Relaxed structures from a DFT study of CH3C(CH2)(CH3)N adsorbed on Mo(111)

They can include metastable forms and reference structures, such as a clean host or a free molecule. Learned potentials proposed many of the starting structures, and made any amorphous part.

A slab (C4H8Mo84N), relaxed in rev-vdW-DF2 with the first 42 atoms held:
97
Lattice="11.7814 0 0 -5.8907 10.203 0 0 0 27.5" pbc="T T F"
Mo 9.257 0.486 6
Mo 1.683 1.943 6
Mo 5.891 3.401 6
Mo -1.683 4.859 6
Mo 2.525 6.316 6
Mo 6.732 7.774 6
Mo -0.841 9.231 6
Mo 6.732 0.972 6.909
Mo -0.841 2.429 6.909
Mo 3.366 3.887 6.909
Mo 7.574 5.344 6.909
Mo 0 6.802 6.909
Mo 4.208 8.26 6.909
Mo -3.366 9.717 6.909
Mo 0 0 7.818
Mo 4.208 1.458 7.818
Mo 8.415 2.915 7.818
Mo 0.842 4.373 7.818
Mo 5.049 5.83 7.818
Mo -2.525 7.288 7.818
Mo 1.683 8.745 7.818
Mo 9.257 0.486 8.727
Mo 1.683 1.943 8.727
Mo 5.891 3.401 8.727
Mo -1.683 4.859 8.727
Mo 2.525 6.316 8.727
Mo 6.732 7.774 8.727
Mo -0.841 9.231 8.727
Mo 6.732 0.972 9.636
Mo -0.841 2.429 9.636
Mo 3.366 3.887 9.636
Mo 7.574 5.344 9.636
Mo 0 6.802 9.636
Mo 4.208 8.26 9.636
Mo -3.366 9.717 9.636
Mo 0 0 10.545
Mo 4.208 1.458 10.545
Mo 8.415 2.915 10.545
Mo 0.842 4.373 10.545
Mo 5.049 5.83 10.545
Mo -2.525 7.288 10.545
Mo 1.683 8.745 10.545
Mo 9.258 0.491 11.455
Mo 1.679 1.95 11.467
Mo 5.89 3.405 11.467
Mo -1.684 4.857 11.473
Mo 2.519 6.311 11.46
Mo 6.741 7.764 11.467
Mo -0.841 9.228 11.46
Mo 6.725 0.971 12.381
Mo -0.846 2.432 12.401
Mo 3.363 3.88 12.403
Mo 7.572 5.331 12.408
Mo -0.011 6.8 12.403
Mo 4.209 8.248 12.383
Mo -3.367 9.706 12.394
Mo 4.192 1.459 13.289
Mo 8.396 2.922 13.303
Mo 0.819 4.385 13.305
Mo 5.048 5.82 13.299
Mo -2.518 7.27 13.294
Mo 1.692 8.756 13.272
Mo -5.884 10.192 13.281
Mo 9.247 0.477 14.252
Mo 1.688 1.949 14.288
Mo 5.872 3.399 14.292
Mo 2.523 6.283 14.264
Mo 6.73 7.756 14.277
Mo -0.86 9.247 14.258
Mo -1.724 4.814 14.387
Mo 6.716 0.967 15.007
Mo -0.844 2.342 15.006
Mo 3.351 3.871 15.046
Mo 4.206 8.246 15
Mo -3.379 9.697 15.027
Mo 7.488 5.349 15.117
Mo 0.072 6.927 15.057
Mo 4.203 1.44 15.745
Mo 8.396 2.805 15.749
Mo 0.744 4.399 15.736
Mo 1.724 8.786 15.747
Mo 5.878 10.182 15.743
Mo 4.969 5.845 15.771
Mo -2.563 7.241 15.765
N -1.036 5.6 16.273
H 8.006 4.788 17.278
C -3.249 5.787 17.332
C -1.739 5.569 17.623
H -1.791 3.386 17.73
H -1.429 7.718 18.022
H 8.008 6.333 18.133
C -1.456 4.25 18.34
H -0.374 4.116 18.522
C -1.205 6.731 18.476
H -0.11 6.664 18.569
H -1.982 4.218 19.307
H -1.662 6.715 19.477

A slab (C4H8Mo84N), relaxed in rev-vdW-DF2 with the first 42 atoms held:
97
Lattice="11.7814 0 0 -5.8907 10.203 0 0 0 27.5" pbc="T T F"
Mo 9.257 0.486 6
Mo 1.683 1.943 6
Mo 5.891 3.401 6
Mo -1.683 4.859 6
Mo 2.525 6.316 6
Mo 6.732 7.774 6
Mo -0.841 9.231 6
Mo 6.732 0.972 6.909
Mo -0.841 2.429 6.909
Mo 3.366 3.887 6.909
Mo 7.574 5.344 6.909
Mo 0 6.802 6.909
Mo 4.208 8.26 6.909
Mo -3.366 9.717 6.909
Mo 0 0 7.818
Mo 4.208 1.458 7.818
Mo 8.415 2.915 7.818
Mo 0.842 4.373 7.818
Mo 5.049 5.83 7.818
Mo -2.525 7.288 7.818
Mo 1.683 8.745 7.818
Mo 9.257 0.486 8.727
Mo 1.683 1.943 8.727
Mo 5.891 3.401 8.727
Mo -1.683 4.859 8.727
Mo 2.525 6.316 8.727
Mo 6.732 7.774 8.727
Mo -0.841 9.231 8.727
Mo 6.732 0.972 9.636
Mo -0.841 2.429 9.636
Mo 3.366 3.887 9.636
Mo 7.574 5.344 9.636
Mo 0 6.802 9.636
Mo 4.208 8.26 9.636
Mo -3.366 9.717 9.636
Mo 0 0 10.545
Mo 4.208 1.458 10.545
Mo 8.415 2.915 10.545
Mo 0.842 4.373 10.545
Mo 5.049 5.83 10.545
Mo -2.525 7.288 10.545
Mo 1.683 8.745 10.545
Mo 9.255 0.489 11.46
Mo 1.674 1.943 11.463
Mo 5.896 3.395 11.461
Mo -1.68 4.85 11.473
Mo 2.523 6.321 11.465
Mo 6.734 7.777 11.46
Mo -0.838 9.232 11.467
Mo 6.731 0.969 12.405
Mo -0.847 2.423 12.403
Mo 3.363 3.883 12.386
Mo 7.577 5.341 12.391
Mo -0.002 6.796 12.402
Mo 4.212 8.265 12.394
Mo -3.362 9.712 12.401
Mo -0.005 0.007 13.293
Mo 4.192 1.455 13.287
Mo 8.417 2.902 13.286
Mo 0.831 4.368 13.303
Mo 5.047 5.821 13.272
Mo -2.517 7.28 13.291
Mo 1.681 8.764 13.296
Mo 9.294 0.467 14.341
Mo 1.667 1.933 14.277
Mo 5.906 3.418 14.268
Mo -1.682 4.837 14.307
Mo 2.512 6.321 14.27
Mo 6.762 7.763 14.264
Mo -0.83 9.211 14.288
Mo 3.368 3.886 15.003
Mo 7.574 5.36 15.025
Mo 0.011 6.799 15.04
Mo 4.269 8.2 14.994
Mo -3.366 9.696 15.024
Mo 6.587 1.003 15.085
Mo -0.759 2.444 15.119
Mo 8.367 2.896 15.711
Mo 5.042 5.821 15.739
Mo -2.526 7.277 15.748
Mo 1.726 8.816 15.73
Mo 4.147 1.48 15.76
Mo 0.892 4.426 15.774
Mo 5.84 10.197 15.785
N 8.367 0.713 16.261
H -1.246 2.406 17.248
C 10.561 1.265 17.284
C 9.108 0.791 17.583
H 3.701 8.856 17.639
H 8.368 2.813 18.146
H -0.573 1.114 18.174
C 3.222 9.627 18.276
C 8.37 1.767 18.521
H 2.193 9.308 18.52
H 7.32 1.463 18.656
H 3.791 9.666 19.219
H 8.865 1.797 19.504

A slab (C4H8Mo84N), relaxed in rev-vdW-DF2 with the first 42 atoms held:
97
Lattice="11.7814 0 0 -5.8907 10.203 0 0 0 27.5" pbc="T T F"
Mo 9.257 0.486 6
Mo 1.683 1.943 6
Mo 5.891 3.401 6
Mo -1.683 4.859 6
Mo 2.525 6.316 6
Mo 6.732 7.774 6
Mo -0.841 9.231 6
Mo 6.732 0.972 6.909
Mo -0.841 2.429 6.909
Mo 3.366 3.887 6.909
Mo 7.574 5.344 6.909
Mo 0 6.802 6.909
Mo 4.208 8.26 6.909
Mo -3.366 9.717 6.909
Mo 0 0 7.818
Mo 4.208 1.458 7.818
Mo 8.415 2.915 7.818
Mo 0.842 4.373 7.818
Mo 5.049 5.83 7.818
Mo -2.525 7.288 7.818
Mo 1.683 8.745 7.818
Mo 9.257 0.486 8.727
Mo 1.683 1.943 8.727
Mo 5.891 3.401 8.727
Mo -1.683 4.859 8.727
Mo 2.525 6.316 8.727
Mo 6.732 7.774 8.727
Mo -0.841 9.231 8.727
Mo 6.732 0.972 9.636
Mo -0.841 2.429 9.636
Mo 3.366 3.887 9.636
Mo 7.574 5.344 9.636
Mo 0 6.802 9.636
Mo 4.208 8.26 9.636
Mo -3.366 9.717 9.636
Mo 0 0 10.545
Mo 4.208 1.458 10.545
Mo 8.415 2.915 10.545
Mo 0.842 4.373 10.545
Mo 5.049 5.83 10.545
Mo -2.525 7.288 10.545
Mo 1.683 8.745 10.545
Mo 9.259 0.482 11.463
Mo 1.684 1.954 11.465
Mo 5.894 3.395 11.458
Mo -1.679 4.863 11.468
Mo 2.512 6.317 11.466
Mo 6.732 7.777 11.458
Mo -0.84 9.227 11.457
Mo 6.734 0.974 12.389
Mo -0.841 2.431 12.404
Mo 3.371 3.891 12.405
Mo 7.568 5.343 12.392
Mo 0.008 6.799 12.404
Mo 4.202 8.246 12.407
Mo -3.37 9.718 12.39
Mo 5.031 5.814 13.225
Mo 11.775 0.004 13.281
Mo 4.214 1.444 13.277
Mo 8.417 2.92 13.29
Mo 0.858 4.383 13.296
Mo -2.542 7.284 13.283
Mo 1.685 8.745 13.292
Mo 9.246 0.496 14.278
Mo 1.652 1.958 14.281
Mo 5.903 3.444 14.279
Mo -1.691 4.85 14.29
Mo 6.709 7.753 14.28
Mo -0.845 9.235 14.26
Mo 2.539 6.354 14.42
Mo 6.732 0.974 15.007
Mo -0.854 2.435 15.04
Mo 7.55 5.362 15.035
Mo -0.076 6.845 15.009
Mo 4.243 8.316 15.034
Mo -3.381 9.72 14.997
Mo 3.438 3.748 15.069
Mo 0.004 0.002 15.743
Mo 4.222 1.398 15.748
Mo 8.414 2.911 15.743
Mo 0.874 4.442 15.722
Mo -2.556 7.296 15.746
Mo 5.048 5.893 15.84
Mo 1.654 8.769 15.761
N 2.815 5.331 16.29
H 2.77 7.844 17.58
C 3.028 5.705 17.766
H 1.204 6.919 17.804
C 4.528 5.909 17.944
C 2.267 6.988 18.097
H 3.009 3.615 18.363
H 1.402 4.395 18.43
H 5.039 5.019 18.353
H 4.814 6.804 18.512
C 2.485 4.551 18.611
H 2.32 7.211 19.174
H 2.623 4.761 19.683

A slab (C4H8Mo84N), relaxed in rev-vdW-DF2 with the first 42 atoms held:
97
Lattice="11.7814 0 0 -5.8907 10.203 0 0 0 27.5" pbc="T T F"
Mo 9.257 0.486 6
Mo 1.683 1.943 6
Mo 5.891 3.401 6
Mo -1.683 4.859 6
Mo 2.525 6.316 6
Mo 6.732 7.774 6
Mo -0.841 9.231 6
Mo 6.732 0.972 6.909
Mo -0.841 2.429 6.909
Mo 3.366 3.887 6.909
Mo 7.574 5.344 6.909
Mo 0 6.802 6.909
Mo 4.208 8.26 6.909
Mo -3.366 9.717 6.909
Mo 0 0 7.818
Mo 4.208 1.458 7.818
Mo 8.415 2.915 7.818
Mo 0.842 4.373 7.818
Mo 5.049 5.83 7.818
Mo -2.525 7.288 7.818
Mo 1.683 8.745 7.818
Mo 9.257 0.486 8.727
Mo 1.683 1.943 8.727
Mo 5.891 3.401 8.727
Mo -1.683 4.859 8.727
Mo 2.525 6.316 8.727
Mo 6.732 7.774 8.727
Mo -0.841 9.231 8.727
Mo 6.732 0.972 9.636
Mo -0.841 2.429 9.636
Mo 3.366 3.887 9.636
Mo 7.574 5.344 9.636
Mo 0 6.802 9.636
Mo 4.208 8.26 9.636
Mo -3.366 9.717 9.636
Mo 0 0 10.545
Mo 4.208 1.458 10.545
Mo 8.415 2.915 10.545
Mo 0.842 4.373 10.545
Mo 5.049 5.83 10.545
Mo -2.525 7.288 10.545
Mo 1.683 8.745 10.545
Mo 9.254 0.488 11.465
Mo 1.685 1.95 11.463
Mo 5.894 3.405 11.474
Mo -1.687 4.859 11.472
Mo 2.528 6.316 11.466
Mo 6.732 7.774 11.462
Mo -0.844 9.228 11.467
Mo 6.736 0.969 12.393
Mo -0.847 2.428 12.39
Mo 3.372 3.89 12.405
Mo 7.57 5.346 12.376
Mo -0.011 6.799 12.402
Mo 4.204 8.245 12.379
Mo -3.366 9.717 12.384
Mo -0.004 0.011 13.287
Mo 4.2 1.456 13.296
Mo 8.402 2.938 13.312
Mo 0.847 4.38 13.297
Mo 5.088 5.827 13.312
Mo -2.56 7.257 13.313
Mo 1.673 8.731 13.288
Mo 5.883 3.403 14.242
Mo -1.69 4.857 14.241
Mo 6.717 7.809 14.191
Mo 9.252 0.452 14.254
Mo 1.684 1.956 14.268
Mo 2.519 6.305 14.275
Mo -0.855 9.214 14.263
Mo 6.722 0.943 15.013
Mo -0.829 2.417 15.012
Mo 3.392 3.897 15.035
Mo -0.035 6.795 15.032
Mo 4.208 8.255 15.009
Mo -3.382 9.718 15.017
Mo 7.58 5.3 15.233
Mo 11.762 0.015 15.742
Mo 4.187 1.451 15.744
Mo 0.858 4.39 15.747
Mo 1.674 8.718 15.741
Mo 5.037 5.92 15.788
Mo -2.589 7.36 15.788
Mo 8.468 2.753 15.854
N 7.956 4.23 16.95
C 7.193 6.389 17.2
H 6.162 6.764 17.479
H -4.014 7.324 17.472
C 7.627 5.161 18.028
H 5.608 4.38 18.247
H -2.094 5.827 18.244
C 6.49 4.59 18.879
C -2.91 5.433 18.877
H 6.799 3.641 19.343
H -2.55 4.501 19.34
H 6.201 5.3 19.669
H -3.131 6.166 19.668

A slab (C4H8Mo84N), relaxed in rev-vdW-DF2 with the first 42 atoms held:
97
Lattice="11.7814 0 0 -5.8907 10.203 0 0 0 27.5" pbc="T T F"
Mo 9.257 0.486 6
Mo 1.683 1.943 6
Mo 5.891 3.401 6
Mo -1.683 4.859 6
Mo 2.525 6.316 6
Mo 6.732 7.774 6
Mo -0.841 9.231 6
Mo 6.732 0.972 6.909
Mo -0.841 2.429 6.909
Mo 3.366 3.887 6.909
Mo 7.574 5.344 6.909
Mo 0 6.802 6.909
Mo 4.208 8.26 6.909
Mo -3.366 9.717 6.909
Mo 0 0 7.818
Mo 4.208 1.458 7.818
Mo 8.415 2.915 7.818
Mo 0.842 4.373 7.818
Mo 5.049 5.83 7.818
Mo -2.525 7.288 7.818
Mo 1.683 8.745 7.818
Mo 9.257 0.486 8.727
Mo 1.683 1.943 8.727
Mo 5.891 3.401 8.727
Mo -1.683 4.859 8.727
Mo 2.525 6.316 8.727
Mo 6.732 7.774 8.727
Mo -0.841 9.231 8.727
Mo 6.732 0.972 9.636
Mo -0.841 2.429 9.636
Mo 3.366 3.887 9.636
Mo 7.574 5.344 9.636
Mo 0 6.802 9.636
Mo 4.208 8.26 9.636
Mo -3.366 9.717 9.636
Mo 0 0 10.545
Mo 4.208 1.458 10.545
Mo 8.415 2.915 10.545
Mo 0.842 4.373 10.545
Mo 5.049 5.83 10.545
Mo -2.525 7.288 10.545
Mo 1.683 8.745 10.545
Mo 9.258 0.487 11.47
Mo 1.682 1.943 11.47
Mo 5.893 3.403 11.467
Mo -1.68 4.853 11.461
Mo 2.525 6.319 11.465
Mo 6.725 7.777 11.461
Mo -0.836 9.235 11.464
Mo 6.738 0.971 12.398
Mo -0.85 2.424 12.4
Mo 3.364 3.885 12.392
Mo 7.566 5.358 12.35
Mo -0.006 6.804 12.395
Mo 4.208 8.252 12.397
Mo -3.368 9.71 12.399
Mo -0.001 0.005 13.301
Mo 4.198 1.453 13.295
Mo 8.405 2.938 13.301
Mo 0.842 4.374 13.292
Mo 5.07 5.834 13.299
Mo -2.548 7.272 13.254
Mo 1.681 8.743 13.295
Mo 5.893 3.404 14.217
Mo -1.697 4.88 14.21
Mo 9.252 0.485 14.275
Mo 1.675 1.953 14.285
Mo 2.532 6.314 14.272
Mo 6.75 7.777 14.265
Mo -0.856 9.22 14.259
Mo 6.732 0.969 15.021
Mo -0.858 2.435 15.027
Mo 3.385 3.887 15.021
Mo -0.032 6.8 15.011
Mo 4.215 8.248 15.024
Mo -3.361 9.686 15.032
Mo 7.574 5.342 15.104
Mo 11.761 0.003 15.745
Mo 4.189 1.456 15.739
Mo 0.849 4.381 15.734
Mo 1.68 8.73 15.739
Mo 4.978 5.832 15.78
Mo 8.401 2.917 15.856
Mo -2.552 7.303 15.87
N 7.881 4.507 16.897
H 6.193 6.473 17.796
C -2.944 6.527 17.852
H -1.865 6.296 18.024
C 7.978 5.28 18.138
C 6.555 5.716 18.53
H -3.21 7.374 18.513
H 5.875 4.849 18.555
H -2.208 4.045 18.94
C 8.574 4.394 19.243
H 7.937 3.513 19.421
H 6.535 6.209 19.515
H 8.672 4.954 20.185
